Relaxed crystal structures

CrVO3 (R3c), relaxed in PBE:
{"group": "R3c", "cell": {"a": 4.922, "c": 13.994}, "sites": [["V", "6a", 0, 0, 0.348], ["Cr", "6a", 0, 0, 0.16], ["O", "18b", 0.3169, 0.002, 0.254]]}

CrVO3 (R3c), relaxed in PBE:
{"group": "R3c", "cell": {"a": 5.034, "c": 13.795}, "sites": [["V", "6a", 0, 0, 0.348], ["Cr", "6a", 0, 0, 0.1479], ["O", "18b", 0.3072, 0.0019, 0.2491]]}

GaVO3 (R3c), relaxed in PBE:
{"group": "R3c", "cell": {"a": 5.077, "c": 13.727}, "sites": [["V", "6a", 0, 0, 0.349], ["Ga", "6a", 0, 0, 0.1422], ["O", "18b", 0.3089, 0.0038, 0.2532]]}

LuVO3 (Pnma), relaxed in PBE:
{"group": "Pnma", "cell": {"a": 5.588, "b": 7.605, "c": 5.207}, "sites": [["Lu", "4c", 0.071, 0.25, 0.4785], ["V", "4a", 0, 0, 0], ["O", "4c", 0.4513, 0.25, 0.6227], ["O", "8d", 0.1944, 0.5612, 0.6898]]}
